Relaxed structures from a DFT study of interstitial H in amorphous In-Ga-Zn oxide (In:Ga:Zn = 1:3:2)

They can include metastable forms and reference structures, such as a clean host or a free molecule. Learned potentials proposed many of the starting structures, and made any amorphous part.

A periodic cell (Ga36HIn12O96Zn24, charge +1), relaxed in r2SCAN:
169
Lattice="12.808 0 0 0 12.808 0 0 0 12.808" pbc="T T T"
Ga 4.89 7.833 0.012
Zn 3.204 10.601 0.001
O 0.438 2.831 0.201
O 1.558 9.688 0.167
Ga 1.83 7.882 0.314
Ga 5.035 4.783 0.468
O 10.507 1.623 0.552
O 7.817 12.555 0.591
O 7.829 2.285 0.765
O 9.952 4.559 0.776
O 10.337 7.832 0.775
O 4.74 9.513 0.794
In 1.634 0.999 0.894
Ga 8.086 10.816 0.887
O 5.098 0.364 1.124
O 5.095 6.434 1.255
O 2.64 11.985 1.433
Ga 6.807 0.941 1.545
O 12.099 10.684 1.46
In 10.893 12.449 1.532
O 7.925 7.084 1.633
Ga 10.023 2.965 1.747
O 5.478 3.497 1.665
Zn 9.625 6.166 1.805
Ga 0.474 3.596 1.981
O 2.433 7.699 2.049
O 2.154 2.71 2.072
O 9.492 10.866 2.101
O 0.126 0.309 2.254
In 10.876 9.201 2.31
O 7.042 10.292 2.307
Zn 0.952 11.268 2.289
Ga 4.085 12.437 2.501
Ga 6.443 6.727 2.567
Ga 5.344 9.603 2.61
O 0.739 5.231 2.692
O 11.674 3.059 2.792
O 12.413 7.98 2.892
In 3.925 3.056 3.035
Zn 7.011 3.454 3.087
Zn 2.472 6.008 3.137
O 10.24 0.651 3.252
O 8.911 3.001 3.269
Ga 1.333 8.453 3.325
O 6.952 0.958 3.373
O 5.707 8.066 3.53
O 4.485 10.961 3.482
O 3.803 0.994 3.731
O 3.941 5.02 3.747
O 10.059 5.908 3.655
Ga 8.289 10.428 3.744
O 6.927 5.438 3.838
O 1.384 10.188 3.807
O 9.571 9.1 3.943
Ga 8.667 1.068 4.104
In 12.171 1.11 4.057
In 12.247 6.278 4.124
O 5.566 3.068 4.479
Zn 10.585 3.782 4.462
O 1.614 7.159 4.634
Ga 8.55 5.786 4.795
O 1.123 1.969 4.872
O 8.689 11.961 4.912
O 12.12 11.961 4.98
Zn 5.52 1.218 5.066
Ga 5.23 4.859 5.136
Ga 2.59 1.023 5.245
O 7.096 9.973 5.168
Ga 0.803 11.006 5.383
O 12.041 4.801 5.523
O 2.334 12.035 5.546
O 11.293 2.218 5.649
O 11.472 7.7 5.626
Zn 6.091 8.367 5.58
Ga 9.802 8.438 5.619
O 4.172 8.862 5.574
In 4.094 10.858 5.676
O 9.246 4.447 5.813
O 8.395 1.607 5.89
O 8.343 7.305 5.878
Zn 10.489 11.625 5.889
O 5.646 12.329 5.998
Zn 0.304 3.293 6.091
Ga 7.281 11.516 6.157
In 2.934 7.346 6.288
O 6.589 4.739 6.423
O 3.882 1.46 6.469
O 4.248 5.737 6.494
Zn 7.822 3.334 6.659
O 9.922 9.941 6.705
Ga 10.027 1.658 6.832
O 0.639 9.87 6.782
Ga 12.577 8.239 6.934
Zn 10.653 4.911 7.14
O 1.808 3.726 7.238
O 1.071 7.026 7.403
O 10.522 0.04 7.514
O 6.395 7.919 7.513
Ga 4.011 0.212 7.834
Ga 8.083 7.107 7.882
O 3.749 11.209 7.871
O 9.909 6.5 7.955
O 7.66 11.313 7.951
O 9.603 2.948 8.069
Zn 0.937 5.232 8.081
O 12.087 4.205 8.235
In 5.501 5.026 8.159
O 3.38 8.14 8.191
Ga 9.11 10.242 8.326
Ga 2.44 2.781 8.622
O 11.898 8.675 8.604
O 6.872 3.098 8.68
O 2.571 0.95 8.804
Ga 5.076 7.989 8.779
Zn 0.26 10.287 8.771
O 5.357 0.566 9.035
O 7.359 5.847 9.045
O 4.118 3.522 9.102
O 8.851 8.576 9.09
Ga 10.524 7.635 9.246
Zn 1.74 7.809 9.212
Ga 11.127 12.711 9.254
O 0.031 12.064 9.378
Ga 5.457 2.313 9.538
Ga 8.497 2.602 9.456
Ga 3.45 10.305 9.477
Zn 7.005 12.364 9.473
O 10.026 11.183 9.649
Ga 12.059 3.176 9.708
O 4.969 6.363 9.77
O 1.764 9.63 9.802
O 1.555 5.957 9.915
O 5.011 9.418 9.929
O 1.124 2.893 10.039
O 8.372 0.858 10.066
O 11.313 1.527 10.198
In 1.649 0.121 10.48
Zn 3.324 5.965 10.694
Ga 6.916 6.222 10.799
O 11.145 6.882 10.773
Zn 12.798 5.736 11.022
O 3.318 11.559 11.021
O 8.807 3.313 11.127
O 11.528 4.259 11.128
Zn 6.416 9.834 11.196
O 6.333 11.716 11.189
O 5.633 2.123 11.352
Ga 10.008 10.577 11.396
H 4.137 3.727 11.5
O 8.658 6.226 11.542
O 11.554 9.617 11.573
Ga 9.824 4.792 11.724
In 4.785 0.238 11.751
Zn 1.943 3.126 11.786
O 6.441 7.876 11.766
O 2.835 1.322 11.925
O 6.174 4.888 11.856
O 3.558 4.318 12.033
In 8.915 0.977 12.07
Zn 11.976 1.586 12.088
Zn 7.065 3.239 12.127
O 3.291 7.37 12.069
Ga 11.586 7.905 12.239
O 8.448 9.796 12.165
O 0.401 12.747 12.195
O 10.295 12.137 12.265
Zn 0.071 10.794 12.395
O 0.344 6.993 12.542
Zn 8.394 7.791 12.709

A periodic cell (Ga36HIn12O96Zn24, charge +1), relaxed in HSE06:
169
Lattice="12.808 0 0 0 12.808 0 0 0 12.808" pbc="T T T"
Ga 4.894 7.826 0.02
Zn 3.201 10.599 0.006
O 0.436 2.819 0.212
O 1.563 9.678 0.155
Ga 1.829 7.875 0.312
Ga 5.045 4.79 0.471
O 10.492 1.616 0.559
O 7.797 12.526 0.596
O 7.785 2.249 0.72
O 9.952 4.553 0.783
O 10.341 7.839 0.784
O 4.742 9.504 0.797
In 1.616 0.992 0.896
Ga 8.101 10.802 0.903
O 5.086 0.353 1.116
O 5.112 6.434 1.261
O 2.627 11.991 1.435
Ga 6.795 0.921 1.539
O 12.094 10.68 1.471
In 10.89 12.442 1.544
O 7.927 7.083 1.642
O 5.472 3.504 1.666
Ga 10.05 2.967 1.753
Zn 9.626 6.164 1.809
Ga 0.481 3.586 1.989
O 2.41 7.687 2.048
O 2.154 2.696 2.071
O 9.502 10.857 2.109
O 0.114 0.309 2.252
In 10.882 9.196 2.315
O 7.059 10.271 2.317
Zn 0.944 11.272 2.297
Ga 4.076 12.434 2.494
Ga 6.45 6.73 2.578
Ga 5.353 9.605 2.608
O 0.728 5.217 2.706
O 11.683 3.05 2.795
O 12.402 7.974 2.917
In 3.926 3.05 3.019
Zn 7.006 3.45 3.093
O 8.912 2.99 3.248
Zn 2.459 6.001 3.151
O 10.244 0.642 3.255
Ga 1.325 8.442 3.327
O 6.959 0.965 3.359
O 5.705 8.07 3.527
O 4.492 10.964 3.47
O 3.795 0.994 3.716
O 10.06 5.896 3.66
O 3.923 4.994 3.752
O 6.931 5.441 3.847
O 1.366 10.176 3.8
Ga 8.301 10.418 3.753
O 9.596 9.108 3.953
Ga 8.669 1.069 4.094
In 12.167 1.102 4.059
In 12.24 6.273 4.129
O 5.551 3.059 4.465
Zn 10.58 3.777 4.471
O 1.624 7.163 4.639
Ga 8.555 5.786 4.8
O 1.116 1.949 4.865
O 8.69 11.957 4.906
O 12.13 11.965 4.981
Zn 5.51 1.208 5.056
Ga 5.215 4.839 5.136
Ga 2.585 1.009 5.226
O 7.122 9.963 5.179
Ga 0.805 11.002 5.372
O 12.04 4.799 5.519
O 2.337 12.022 5.523
O 11.295 2.213 5.643
O 11.475 7.688 5.639
Zn 6.081 8.382 5.584
Ga 9.813 8.439 5.626
O 4.167 8.887 5.574
In 4.1 10.874 5.674
O 9.241 4.448 5.819
O 8.409 1.608 5.876
O 8.364 7.301 5.884
Zn 10.494 11.627 5.885
O 5.658 12.311 5.969
Zn 0.312 3.292 6.072
Ga 7.291 11.512 6.152
In 2.948 7.359 6.28
O 6.556 4.693 6.429
O 3.867 1.434 6.453
O 4.26 5.762 6.478
Zn 7.836 3.333 6.69
O 9.933 9.945 6.707
Ga 10.03 1.656 6.825
O 0.633 9.872 6.768
Ga 12.591 8.238 6.929
Zn 10.654 4.925 7.141
O 1.79 3.722 7.244
O 1.087 7.031 7.389
O 10.54 0.048 7.512
O 6.399 7.923 7.512
Ga 3.988 0.225 7.843
Ga 8.087 7.127 7.889
O 3.74 11.227 7.868
O 7.68 11.33 7.945
O 9.902 6.506 7.967
O 9.587 2.925 8.067
Zn 0.932 5.239 8.084
In 5.497 5.043 8.152
O 3.393 8.153 8.171
O 12.075 4.225 8.255
Ga 9.128 10.264 8.324
Ga 2.435 2.799 8.632
O 11.911 8.676 8.593
O 6.887 3.111 8.708
O 2.573 0.97 8.834
Ga 5.078 7.986 8.775
Zn 0.281 10.292 8.753
O 5.37 0.591 8.985
O 7.342 5.878 9.047
O 4.123 3.53 9.058
O 8.868 8.598 9.077
Ga 10.532 7.65 9.235
Zn 1.76 7.814 9.193
Ga 11.156 12.72 9.244
O 0.053 12.07 9.37
Ga 5.451 2.325 9.511
Ga 8.505 2.594 9.471
Ga 3.462 10.31 9.467
Zn 6.998 12.383 9.464
Ga 12.07 3.197 9.723
O 10.04 11.202 9.654
O 4.952 6.361 9.751
O 1.782 9.636 9.783
O 1.557 5.975 9.916
O 5.017 9.42 9.913
O 1.135 2.944 10.045
O 8.359 0.867 10.104
O 11.343 1.535 10.188
In 1.657 0.102 10.49
Zn 3.326 5.947 10.705
Ga 6.928 6.222 10.806
O 11.145 6.913 10.766
Zn 12.789 5.767 11.015
O 3.323 11.564 11.02
O 8.803 3.324 11.129
O 11.524 4.281 11.131
Zn 6.408 9.844 11.192
O 6.302 11.73 11.171
O 5.571 2.138 11.327
Ga 10.003 10.591 11.398
H 4.152 3.683 11.547
O 8.664 6.224 11.551
O 11.538 9.626 11.588
Ga 9.819 4.783 11.736
In 4.775 0.248 11.753
Zn 1.947 3.11 11.8
O 6.435 7.874 11.764
O 2.817 1.304 11.937
O 6.177 4.897 11.861
O 3.573 4.298 12.047
In 8.896 0.96 12.099
Zn 11.965 1.57 12.095
Zn 7.041 3.223 12.087
O 3.296 7.349 12.088
Ga 11.576 7.914 12.24
O 8.447 9.802 12.168
O 0.4 12.741 12.19
O 10.279 12.136 12.292
Zn 0.068 10.784 12.409
O 0.334 7.008 12.546
Zn 8.391 7.788 12.716

A periodic cell (Ga36HIn12O96Zn24, charge -1), relaxed in r2SCAN:
169
Lattice="12.808 0 0 0 12.808 0 0 0 12.808" pbc="T T T"
Zn 3.216 10.6 0.018
O 0.568 2.815 0.215
Ga 4.574 4.833 0.241
O 1.545 9.718 0.197
Ga 1.857 7.905 0.251
O 10.623 1.602 0.545
O 7.747 12.712 0.604
O 8.146 2.367 0.804
O 10.042 4.575 0.775
O 10.328 7.843 0.764
O 4.757 9.532 0.807
In 1.686 0.997 0.913
Ga 8.04 10.967 0.873
O 5.137 0.263 1.147
O 5.101 6.427 1.161
H 3.704 4.163 1.35
O 12.086 10.669 1.434
O 2.659 11.965 1.457
In 10.92 12.462 1.525
Ga 6.752 1.2 1.597
Ga 9.955 2.931 1.695
O 7.929 7.077 1.653
O 5.861 2.945 1.782
Zn 9.63 6.16 1.787
Ga 0.519 3.536 2.012
O 2.445 7.654 1.986
O 9.475 10.906 2.081
O 0.142 0.267 2.253
O 2.111 2.544 2.307
In 10.872 9.205 2.293
O 7.054 10.311 2.294
Zn 0.961 11.23 2.253
Ga 6.404 6.656 2.506
Ga 4.122 12.397 2.521
Ga 5.38 9.586 2.611
O 0.784 5.191 2.694
O 11.687 3.028 2.787
In 4.071 3.023 2.914
O 12.412 7.958 2.872
Zn 2.544 5.942 3.079
O 10.269 0.612 3.275
O 8.979 2.978 3.337
Zn 7.091 3.459 3.25
Ga 1.35 8.405 3.267
O 7.007 0.848 3.421
O 5.732 8.027 3.499
O 4.496 10.913 3.508
O 10.094 5.936 3.636
O 3.882 0.967 3.747
O 4.04 4.992 3.734
Ga 8.312 10.466 3.715
O 6.97 5.434 3.826
O 1.373 10.138 3.777
O 9.601 9.14 3.94
In 12.196 1.107 4.048
Ga 8.702 1.039 4.125
In 12.282 6.247 4.104
Zn 10.609 3.75 4.443
O 5.602 3.049 4.578
O 1.673 7.119 4.572
Ga 8.587 5.809 4.763
Zn 5.585 1.169 5.041
O 1.107 1.879 4.993
O 8.739 11.941 4.955
O 12.143 11.949 4.98
O 7.128 9.965 5.146
Ga 2.644 1.005 5.227
Ga 5.214 4.806 5.198
Ga 0.834 10.997 5.344
O 12.061 4.781 5.519
Zn 6.143 8.337 5.537
O 2.376 11.999 5.5
O 11.479 7.694 5.605
Ga 9.816 8.45 5.606
O 4.22 8.831 5.581
O 11.287 2.2 5.666
In 4.131 10.833 5.698
O 9.262 4.464 5.789
O 8.398 1.599 5.911
O 8.367 7.312 5.869
Zn 10.53 11.624 5.914
O 5.679 12.3 6.032
Zn 0.293 3.253 6.136
Ga 7.314 11.492 6.165
In 2.96 7.309 6.253
O 3.918 1.438 6.469
O 6.616 4.774 6.461
O 4.224 5.673 6.543
Zn 7.841 3.351 6.643
O 9.964 9.928 6.728
O 0.621 9.891 6.77
Ga 10.022 1.658 6.858
Ga 12.579 8.251 6.908
Zn 10.656 4.891 7.129
O 1.813 3.721 7.262
O 1.074 7.025 7.308
O 10.534 0.044 7.542
O 6.421 7.91 7.489
Ga 4.077 0.227 7.852
Ga 8.083 7.08 7.896
O 3.785 11.221 7.875
Zn 0.925 5.245 8.047
O 9.915 6.481 7.96
O 7.678 11.303 7.964
O 9.549 2.974 8.057
O 12.09 4.16 8.215
In 5.513 4.965 8.211
O 3.375 8.115 8.156
Ga 9.125 10.235 8.336
Ga 2.459 2.756 8.629
O 11.947 8.642 8.615
O 6.835 3.107 8.749
Ga 5.078 7.979 8.735
Zn 0.265 10.332 8.742
O 2.587 0.918 8.783
O 5.374 0.587 9.105
O 4.135 3.463 9.109
O 7.366 5.844 9.091
Zn 1.699 7.869 9.142
O 8.871 8.565 9.092
Ga 10.542 7.625 9.241
Ga 11.109 12.724 9.298
O 0.021 12.08 9.413
Ga 8.475 2.636 9.485
Ga 3.484 10.332 9.491
Zn 7.051 12.404 9.491
Ga 5.467 2.327 9.708
Ga 12.1 3.165 9.717
O 4.965 6.377 9.742
O 10.035 11.166 9.662
O 1.449 6.051 9.819
O 1.781 9.677 9.757
O 5.05 9.426 9.862
O 8.473 0.859 10.032
O 1.135 2.795 10.047
O 11.317 1.54 10.226
In 1.685 0.158 10.492
Zn 3.253 6.06 10.587
Ga 6.862 6.168 10.85
O 11.091 6.861 10.794
Zn 0.006 5.737 11.04
O 3.357 11.552 11.038
O 8.788 3.346 11.147
O 11.555 4.257 11.127
Zn 6.451 9.8 11.152
O 6.396 11.672 11.179
Ga 9.982 10.57 11.416
O 5.888 1.989 11.456
O 8.595 6.182 11.618
O 11.545 9.62 11.556
Zn 2.107 3.171 11.749
Ga 9.837 4.798 11.729
O 6.449 7.877 11.748
In 4.866 0.188 11.818
O 2.915 1.319 11.939
O 3.14 4.711 11.903
O 6.031 4.843 11.892
O 3.308 7.587 11.942
In 8.947 1.032 12.069
Zn 12.072 1.645 12.095
Ga 11.574 7.912 12.23
O 8.431 9.825 12.21
O 0.444 12.747 12.197
O 10.251 12.128 12.279
Zn 7.057 3.343 12.385
Zn 0.068 10.807 12.367
O 0.349 7.033 12.508
Zn 8.361 7.807 12.732
Ga 4.894 7.864 12.803

A periodic cell (Ga36HIn12O96Zn24, charge -1), relaxed in HSE06:
169
Lattice="12.808 0 0 0 12.808 0 0 0 12.808" pbc="T T T"
Ga 4.906 7.849 0.013
Zn 3.215 10.59 0.023
O 0.554 2.801 0.218
O 1.551 9.704 0.192
Ga 4.611 4.819 0.288
Ga 1.859 7.895 0.261
O 10.602 1.593 0.546
O 7.719 12.697 0.6
O 8.117 2.351 0.791
O 10.02 4.564 0.782
O 10.352 7.853 0.764
O 4.762 9.521 0.812
In 1.67 0.988 0.909
Ga 8.054 10.966 0.882
O 5.125 0.265 1.141
O 5.146 6.429 1.182
H 3.668 4.284 1.432
O 12.083 10.669 1.445
O 2.649 11.968 1.456
In 10.918 12.457 1.535
Ga 6.734 1.205 1.587
Ga 9.951 2.925 1.695
O 7.961 7.12 1.662
O 5.822 2.961 1.762
Zn 9.641 6.167 1.784
Ga 0.512 3.524 2.011
O 2.425 7.641 1.996
O 9.483 10.9 2.082
O 0.131 0.268 2.249
O 2.111 2.54 2.277
In 10.881 9.202 2.293
O 7.067 10.312 2.301
Zn 0.958 11.235 2.262
Ga 6.448 6.679 2.516
Ga 4.114 12.394 2.513
Ga 5.393 9.593 2.61
O 0.761 5.176 2.703
O 11.681 3.015 2.781
In 4.053 3.024 2.909
O 12.407 7.958 2.897
Zn 2.521 5.928 3.088
Zn 7.069 3.47 3.241
O 10.267 0.605 3.275
O 8.968 2.969 3.322
Ga 1.346 8.396 3.279
O 7.004 0.87 3.405
O 5.747 8.038 3.498
O 4.498 10.915 3.496
O 10.11 5.924 3.633
O 3.865 0.965 3.73
Ga 8.325 10.459 3.718
O 3.983 4.952 3.794
O 7.015 5.435 3.796
O 1.361 10.13 3.774
O 9.631 9.155 3.946
In 12.187 1.103 4.044
Ga 8.697 1.05 4.111
In 12.274 6.243 4.106
Zn 10.603 3.745 4.441
O 5.578 3.036 4.563
O 1.678 7.121 4.585
Ga 8.602 5.813 4.754
O 8.732 11.944 4.942
Zn 5.572 1.151 5.017
O 1.104 1.865 4.968
O 12.151 11.955 4.978
Ga 2.635 0.99 5.209
Ga 5.139 4.747 5.248
O 7.159 9.954 5.154
Ga 0.832 10.993 5.336
O 12.061 4.779 5.512
Zn 6.138 8.35 5.537
O 2.376 11.987 5.486
O 11.481 7.684 5.62
Ga 9.827 8.456 5.608
O 4.214 8.845 5.578
O 11.289 2.198 5.659
In 4.128 10.838 5.693
O 9.259 4.471 5.79
O 8.409 1.604 5.895
O 8.39 7.308 5.866
Zn 10.528 11.633 5.901
O 5.684 12.276 5.997
Zn 0.304 3.252 6.108
Ga 7.32 11.487 6.156
In 2.97 7.314 6.253
O 3.901 1.41 6.453
O 6.566 4.728 6.463
O 4.199 5.669 6.578
Zn 7.852 3.357 6.652
O 9.972 9.938 6.722
Ga 10.022 1.661 6.848
O 0.622 9.889 6.755
Ga 12.593 8.247 6.904
Zn 10.662 4.91 7.122
O 1.793 3.705 7.269
O 1.088 7.028 7.31
O 10.551 0.056 7.535
O 6.421 7.9 7.484
Ga 4.05 0.235 7.856
Ga 8.088 7.099 7.901
O 3.777 11.232 7.87
O 9.907 6.489 7.968
O 7.699 11.32 7.953
O 9.527 2.955 8.053
Zn 0.928 5.244 8.053
O 3.392 8.131 8.139
O 12.076 4.189 8.238
In 5.519 4.97 8.228
Ga 9.145 10.259 8.329
Ga 2.448 2.767 8.646
O 11.949 8.651 8.596
Ga 5.082 7.964 8.734
Zn 0.291 10.327 8.727
O 2.585 0.932 8.811
O 6.836 3.13 8.783
O 5.385 0.603 9.053
O 4.134 3.461 9.088
O 7.354 5.877 9.098
Zn 1.731 7.857 9.133
O 8.887 8.589 9.074
Ga 10.548 7.642 9.226
Ga 11.147 12.731 9.278
O 0.05 12.081 9.398
Ga 8.474 2.631 9.495
Ga 3.497 10.326 9.477
Zn 7.04 12.413 9.481
Ga 5.456 2.324 9.689
Ga 12.105 3.186 9.729
O 4.954 6.37 9.738
O 1.8 9.671 9.744
O 10.051 11.189 9.662
O 1.471 6.049 9.83
O 5.057 9.42 9.846
O 8.45 0.87 10.067
O 1.138 2.843 10.054
O 11.343 1.544 10.21
In 1.7 0.129 10.503
Zn 3.265 6.016 10.628
O 11.106 6.898 10.776
Ga 6.877 6.172 10.865
Zn 12.806 5.763 11.027
O 3.363 11.545 11.035
O 8.787 3.353 11.145
O 11.545 4.279 11.128
Zn 6.442 9.804 11.147
O 6.363 11.677 11.159
O 5.845 1.986 11.438
Ga 9.983 10.585 11.413
O 8.615 6.192 11.617
O 11.537 9.635 11.563
Ga 9.831 4.789 11.739
In 4.858 0.187 11.825
Zn 2.107 3.153 11.768
O 6.449 7.877 11.751
O 2.899 1.291 11.947
O 3.206 4.647 11.926
O 6.055 4.861 11.921
O 3.318 7.552 11.976
In 8.929 1.01 12.09
Zn 12.058 1.624 12.098
Ga 11.58 7.926 12.221
O 8.433 9.84 12.207
O 0.443 12.738 12.189
Zn 7.054 3.32 12.336
O 10.235 12.126 12.304
Zn 0.069 10.797 12.384
O 0.348 7.044 12.508
Zn 8.373 7.818 12.728

A periodic cell (Ga36HIn12O96Zn24, charge -1), relaxed in r2SCAN:
169
Lattice="12.808 0 0 0 12.808 0 0 0 12.808" pbc="T T T"
Ga 4.651 4.793 0.098
O 0.472 2.818 0.183
Ga 1.869 7.91 0.277
O 1.54 9.73 0.268
O 10.445 1.646 0.632
O 7.895 12.723 0.639
O 4.794 9.547 0.668
O 10.335 7.826 0.776
In 1.658 0.999 0.885
O 9.964 4.572 0.908
O 5.01 6.445 0.89
Ga 8.056 10.917 0.857
O 5.181 0.305 1.176
O 7.628 2.569 1.214
O 5.071 3.469 1.248
O 2.67 11.986 1.397
O 12.066 10.676 1.465
O 7.91 7.244 1.555
In 10.885 12.458 1.604
Ga 6.829 0.971 1.717
Ga 10.036 2.973 1.899
Zn 9.485 6.196 1.895
Ga 0.464 3.584 1.959
O 2.414 7.651 2.022
O 9.458 10.892 2.09
O 2.05 2.612 2.189
Ga 6.393 6.453 2.202
Zn 0.979 11.229 2.22
O 0.128 0.279 2.25
In 10.839 9.204 2.3
O 7.013 10.383 2.27
Zn 6.827 3.916 2.531
Ga 5.384 9.492 2.504
Ga 4.113 12.36 2.496
O 0.688 5.223 2.688
O 11.726 3.013 2.831
In 3.912 3.035 2.898
O 12.348 7.934 2.894
Zn 2.439 5.972 3.129
O 5.743 7.887 3.273
Ga 1.283 8.41 3.276
O 10.256 0.609 3.358
O 4.48 10.837 3.408
O 7.016 0.719 3.512
O 9.024 3.004 3.474
O 3.833 0.964 3.674
Ga 8.259 10.473 3.729
O 9.949 5.916 3.769
O 1.329 10.144 3.761
O 3.729 4.859 3.911
H 6.691 5.605 3.947
O 9.579 9.16 3.963
In 12.208 1.137 4.072
O 5.697 3.124 4.093
Ga 8.69 1.161 4.188
In 12.225 6.237 4.151
Zn 10.489 3.742 4.636
O 1.589 7.151 4.612
O 6.734 5.829 4.926
Zn 5.575 1.292 4.958
O 1.125 1.93 4.979
O 8.714 11.914 4.99
O 12.171 11.992 5.015
Ga 8.646 5.871 5.088
O 7.04 9.928 5.113
Ga 2.631 0.989 5.187
Ga 5.048 4.661 5.243
Ga 0.846 11.004 5.345
Zn 6.128 8.165 5.383
O 4.238 8.801 5.443
O 2.408 11.982 5.446
O 11.953 4.772 5.563
O 11.526 7.722 5.633
Ga 9.912 8.566 5.639
In 4.189 10.804 5.609
O 11.307 2.206 5.73
Zn 10.515 11.707 5.894
O 8.436 1.606 6.017
O 5.664 12.334 5.977
O 9.078 4.435 6.117
O 8.538 7.435 6.07
Zn 0.3 3.296 6.165
In 2.953 7.398 6.245
Ga 7.269 11.459 6.154
O 3.944 1.465 6.361
O 4.298 5.85 6.537
Zn 7.618 3.248 6.749
O 5.818 3.745 6.651
O 0.68 9.888 6.771
O 10.07 10.005 6.77
Ga 10.055 1.682 6.946
Ga 12.644 8.247 6.931
O 1.874 3.727 7.27
Zn 10.585 4.8 7.388
O 1.133 7.025 7.353
O 6.418 7.961 7.467
O 10.543 0.043 7.575
Ga 4.154 0.223 7.728
O 3.831 11.219 7.796
Ga 8.1 7.198 7.97
O 7.675 11.275 7.954
Zn 1.002 5.246 8.09
O 9.896 6.426 8.143
O 3.37 8.321 8.131
In 5.341 4.988 8.22
O 9.868 2.909 8.313
O 12.188 4.178 8.272
Ga 9.165 10.281 8.339
Ga 2.488 2.721 8.631
O 11.986 8.651 8.623
O 2.668 0.893 8.731
Ga 5.07 8.005 8.699
Zn 0.28 10.354 8.734
O 7.046 3.087 8.83
O 5.484 0.605 8.926
O 7.249 5.86 8.969
O 8.911 8.614 9.121
O 4.138 3.428 9.22
Zn 1.745 7.886 9.191
Ga 10.589 7.651 9.283
Ga 11.127 12.728 9.319
Ga 3.483 10.306 9.384
O 0.053 12.118 9.376
Zn 7.056 12.385 9.477
Ga 5.564 2.306 9.603
Ga 8.611 2.553 9.577
Ga 12.068 3.127 9.74
O 4.819 6.407 9.698
O 10.091 11.158 9.686
O 1.775 9.714 9.782
O 1.442 6.057 9.865
O 5.051 9.436 9.87
O 8.566 0.75 10.011
O 1.133 2.721 10.042
O 11.314 1.506 10.322
In 1.703 0.183 10.453
Zn 3.2 6.03 10.696
Ga 6.9 6.118 10.77
O 11.123 6.916 10.842
Zn 12.763 5.743 11.045
O 3.375 11.573 10.987
O 11.492 4.251 11.134
Zn 6.491 9.825 11.09
O 6.435 11.701 11.211
O 5.949 1.868 11.344
O 8.793 3.143 11.35
Ga 10.046 10.577 11.434
O 6.026 4.746 11.635
O 8.618 6.079 11.561
O 6.506 7.85 11.606
O 11.594 9.622 11.591
Zn 2.069 3.157 11.746
In 4.842 0.183 11.823
O 3.236 7.688 11.845
O 2.915 1.331 11.937
Ga 9.807 4.687 11.853
In 8.993 0.967 12.029
O 3.019 4.736 12.12
Zn 11.992 1.582 12.187
O 8.47 9.838 12.174
O 0.453 12.753 12.181
Ga 11.623 7.921 12.291
O 10.345 12.139 12.305
Zn 6.924 3.213 12.353
Zn 0.078 10.833 12.403
O 0.375 7.007 12.549
Zn 8.43 7.779 12.614
Ga 4.894 7.912 12.59
Zn 3.204 10.585 12.734
